Relaxed crystal structures

Ca3HfSnO7 (Cc), relaxed in r2SCAN:
{"group": "Cc", "cell": {"a": 19.722, "b": 5.585, "c": 5.741, "beta": 90.4}, "sites": [["Ca", "4a", 0, 0.738, 0.048], ["Ca", "4a", 0.1898, 0.7423, 0.9394], ["Ca", "4a", 0.8057, 0.7405, 0.9398], ["Sn", "4a", 0.0996, 0.7516, 0.4949], ["Hf", "4a", 0.8977, 0.7508, 0.4947], ["O", "4a", 0, 0.8514, 0.4589], ["O", "4a", 0.0769, 0.4495, 0.2934], ["O", "4a", 0.9186, 0.445, 0.3006], ["O", "4a", 0.1212, 0.0503, 0.6994], ["O", "4a", 0.878, 0.0536, 0.6957], ["O", "4a", 0.199, 0.6566, 0.5352], ["O", "4a", 0.7979, 0.6573, 0.5344]]}

Na2Sn3O7 (P-1), relaxed in r2SCAN:
{"group": "P-1", "cell": {"a": 8.346, "b": 8.357, "c": 7.173, "alpha": 67.55, "beta": 128.11, "gamma": 120.05}, "sites": [["Na", "2i", 0.1875, -0.0291, 0.3906], ["Na", "2i", 0.6608, 0.4394, 0.5039], ["Sn", "2i", 0.135, 0.4198, -0.0121], ["Sn", "2i", 0.276, 0.8597, -0.0067], ["Sn", "2i", 0.579, 0.7224, -0.0028], ["O", "2i", 0.4151, 0.6485, 0.1736], ["O", "2i", 0.5713, 0.0792, 0.1911], ["O", "2i", 0.7095, 0.5076, 0.1919], ["O", "2i", 1.0022, 0.3675, 0.1903], ["O", "2i", 0.8322, 0.9297, 0.1983], ["O", "2i", 0.1607, 0.7679, 0.2113], ["O", "2i", 0.3172, 0.256, 0.2063]]}

K2Sn3O7 (Pnma), relaxed in r2SCAN:
{"group": "Pnma", "cell": {"a": 16.872, "b": 3.151, "c": 12.706}, "sites": [["K", "4c", 0.0662, 0.25, 0.1068], ["K", "4c", 0.1938, 0.25, 0.5602], ["Sn", "4c", 0.1244, 0.25, 0.835], ["Sn", "4c", 0.2084, 0.25, 0.2918], ["Sn", "4c", 0.4812, 0.25, 0.8883], ["O", "4c", 0.0199, 0.25, 0.758], ["O", "4c", 0.0993, 0.25, 0.3689], ["O", "4c", 0.2489, 0.25, 0.8894], ["O", "4c", 0.3213, 0.25, 0.6975], ["O", "4c", 0.3264, 0.25, 0.2411], ["O", "4c", 0.4051, 0.25, 0.4302], ["O", "4c", 0.4486, 0.25, 0.053]]}

K2Hf2SnO7 (Pnma), relaxed in r2SCAN:
{"group": "Pnma", "cell": {"a": 17.026, "b": 3.179, "c": 12.695}, "sites": [["K", "4c", 0.0638, 0.25, 0.1099], ["K", "4c", 0.1925, 0.25, 0.5612], ["Hf", "4c", 0.1254, 0.25, 0.8386], ["Hf", "4c", 0.208, 0.25, 0.2898], ["Sn", "4c", 0.4817, 0.25, 0.8893], ["O", "4c", 0.0258, 0.25, 0.7548], ["O", "4c", 0.0963, 0.25, 0.365], ["O", "4c", 0.2501, 0.25, 0.8889], ["O", "4c", 0.3213, 0.25, 0.697], ["O", "4c", 0.3242, 0.25, 0.2435], ["O", "4c", 0.4054, 0.25, 0.431], ["O", "4c", 0.4483, 0.25, 0.052]]}

K2Zr2SnO7 (Pnma), relaxed in r2SCAN:
{"group": "Pnma", "cell": {"a": 17.134, "b": 3.204, "c": 12.686}, "sites": [["K", "4c", 0.0636, 0.25, 0.1115], ["K", "4c", 0.1912, 0.25, 0.5616], ["Zr", "4c", 0.1249, 0.25, 0.8398], ["Zr", "4c", 0.2083, 0.25, 0.2897], ["Sn", "4c", 0.4814, 0.25, 0.8898], ["O", "4c", 0.0257, 0.25, 0.7545], ["O", "4c", 0.0954, 0.25, 0.3649], ["O", "4c", 0.2501, 0.25, 0.8896], ["O", "4c", 0.3209, 0.25, 0.6966], ["O", "4c", 0.3245, 0.25, 0.2439], ["O", "4c", 0.4062, 0.25, 0.4323], ["O", "4c", 0.4487, 0.25, 0.052]]}

Ca3HfSnO7 (Pmc21), relaxed in r2SCAN:
{"group": "Pmc2_1", "cell": {"a": 19.724, "b": 5.583, "c": 5.739}, "sites": [["Ca", "2a", 0, 0.7364, 0.05], ["Ca", "4c", 0.1902, 0.7426, 0.9379], ["Sn", "4c", 0.0998, 0.7508, 0.4952], ["O", "2a", 0, 0.8549, 0.4565], ["O", "4c", 0.0777, 0.4488, 0.2944], ["O", "4c", 0.1207, 0.0504, 0.6989], ["O", "4c", 0.1992, 0.6575, 0.5327], ["Ca", "2b", 0.5, 0.2394, 0.04], ["Ca", "4c", 0.306, 0.2402, 0.9351], ["Hf", "4c", 0.3983, 0.2516, 0.4883], ["O", "2b", 0.5, 0.3527, 0.4518], ["O", "4c", 0.4198, 0.9464, 0.2924], ["O", "4c", 0.3778, 0.5535, 0.6897], ["O", "4c", 0.2981, 0.1566, 0.5309]]}

Ca18HfSn11O42 (P1), relaxed in r2SCAN:
{"group": "P1", "cell": {"a": 10.225, "b": 16.696, "c": 5.722, "alpha": 89.99, "beta": 89.93, "gamma": 105.81}, "sites": [["Ca", "1a", 0, 0.2454, 0.05], ["Ca", "1a", 0.0008, 0.5788, 0.0526], ["Ca", "1a", 0.0011, 0.9121, 0.0523], ["Ca", "1a", 0.0015, 0.0878, 0.5515], ["Ca", "1a", 0.0003, 0.4206, 0.5523], ["Ca", "1a", 0.0011, 0.7546, 0.5526], ["Ca", "1a", 0.3857, 0.3106, 0.944], ["Ca", "1a", 0.3846, 0.6455, 0.9406], ["Ca", "1a", 0.3845, 0.9777, 0.9403], ["Ca", "1a", 0.6181, 0.1829, 0.9399], ["Ca", "1a", 0.6179, 0.5171, 0.9416], ["Ca", "1a", 0.6181, 0.8503, 0.9407], ["Ca", "1a", 0.3857, 0.1493, 0.44], ["Ca", "1a", 0.3843, 0.4851, 0.4414], ["Ca", "1a", 0.3843, 0.8167, 0.4405], ["Ca", "1a", 0.6183, 0.0218, 0.4403], ["Ca", "1a", 0.6186, 0.356, 0.4424], ["Ca", "1a", 0.6182, 0.6893, 0.4411], ["Hf", "1a", 0.2036, 0.2844, 0.497], ["Sn", "1a", 0.2012, 0.6175, 0.4976], ["Sn", "1a", 0.2017, 0.9504, 0.4974], ["Sn", "1a", 0.7999, 0.217, 0.4964], ["Sn", "1a", 0.8002, 0.5504, 0.498], ["Sn", "1a", 0.8006, 0.8837, 0.4975], ["Sn", "1a", 0.2014, 0.1159, 0.998], ["Sn", "1a", 0.2027, 0.4507, 0.9968], ["Sn", "1a", 0.2014, 0.7831, 0.9975], ["Sn", "1a", 0.8007, 0.0494, 0.997], ["Sn", "1a", 0.8001, 0.3829, 0.998], ["Sn", "1a", 0.8005, 0.7163, 0.9977], ["O", "1a", -0.001, 0.2833, 0.461], ["O", "1a", 0.0007, 0.6181, 0.4592], ["O", "1a", 0.0012, 0.9514, 0.4588], ["O", "1a", 0.0009, 0.0482, 0.9581], ["O", "1a", 0.0013, 0.3824, 0.9605], ["O", "1a", 0.0009, 0.7154, 0.9593], ["O", "1a", 0.1609, 0.1761, 0.2968], ["O", "1a", 0.158, 0.5088, 0.2986], ["O", "1a", 0.1578, 0.842, 0.2978], ["O", "1a", 0.8453, 0.1234, 0.296], ["O", "1a", 0.8441, 0.4566, 0.2982], ["O", "1a", 0.8444, 0.7898, 0.2978], ["O", "1a", 0.1596, 0.2099, 0.7984], ["O", "1a", 0.1578, 0.5441, 0.7979], ["O", "1a", 0.1578, 0.8769, 0.7977], ["O", "1a", 0.8446, 0.1577, 0.7966], ["O", "1a", 0.8441, 0.4912, 0.7977], ["O", "1a", 0.8445, 0.8246, 0.7975], ["O", "1a", 0.2433, 0.0576, 0.6993], ["O", "1a", 0.2425, 0.3912, 0.7009], ["O", "1a", 0.2428, 0.7246, 0.6997], ["O", "1a", 0.7582, 0.31, 0.7012], ["O", "1a", 0.7585, 0.6435, 0.7007], ["O", "1a", 0.7588, 0.9767, 0.7], ["O", "1a", 0.2434, 0.0227, 0.1995], ["O", "1a", 0.2431, 0.3576, 0.1995], ["O", "1a", 0.2428, 0.6899, 0.1999], ["O", "1a", 0.7571, 0.2757, 0.1994], ["O", "1a", 0.7586, 0.6092, 0.2008], ["O", "1a", 0.7589, 0.9424, 0.2002], ["O", "1a", 0.403, 0.2858, 0.5362], ["O", "1a", 0.4015, 0.6211, 0.5341], ["O", "1a", 0.4017, 0.9535, 0.5335], ["O", "1a", 0.601, 0.1524, 0.534], ["O", "1a", 0.5999, 0.4869, 0.5349], ["O", "1a", 0.6005, 0.8201, 0.5342], ["O", "1a", 0.402, 0.1795, 0.0335], ["O", "1a", 0.4024, 0.515, 0.0352], ["O", "1a", 0.4015, 0.8465, 0.0335], ["O", "1a", 0.6007, 0.0462, 0.034], ["O", "1a", 0.6003, 0.3806, 0.0355], ["O", "1a", 0.6008, 0.7137, 0.0345]]}

Ca3Sn2O7 (Amm2), relaxed in r2SCAN:
{"group": "Amm2", "cell": {"a": 3.24, "b": 17.394, "c": 5.607}, "sites": [["Ca", "2b", 0.5, 0, 0.43], ["Ca", "4e", 0.5, 0.2098, 0.5537], ["Sn", "4d", 0, 0.1078, -0.0143], ["O", "2a", 0, 0, 0.1445], ["O", "4e", 0.5, 0.1316, 0.2175], ["O", "4e", 0.5, 0.0853, 0.7497], ["O", "4d", 0, 0.217, 0.8539]]}

Ca3Sn2O7 (Pnma), relaxed in r2SCAN:
{"group": "Pnma", "cell": {"a": 5.722, "b": 19.776, "c": 5.56}, "sites": [["Ca", "4c", 0.8228, 0.25, 0.4863], ["Ca", "8d", 0.7134, 0.4404, 0.4902], ["Sn", "8d", 0.2679, 0.3498, 0.5016], ["O", "4c", 0.2294, 0.25, 0.6039], ["O", "8d", 0.0679, 0.3281, 0.1979], ["O", "8d", 0.4709, 0.3704, 0.8011], ["O", "8d", 0.3023, 0.4491, 0.411]]}
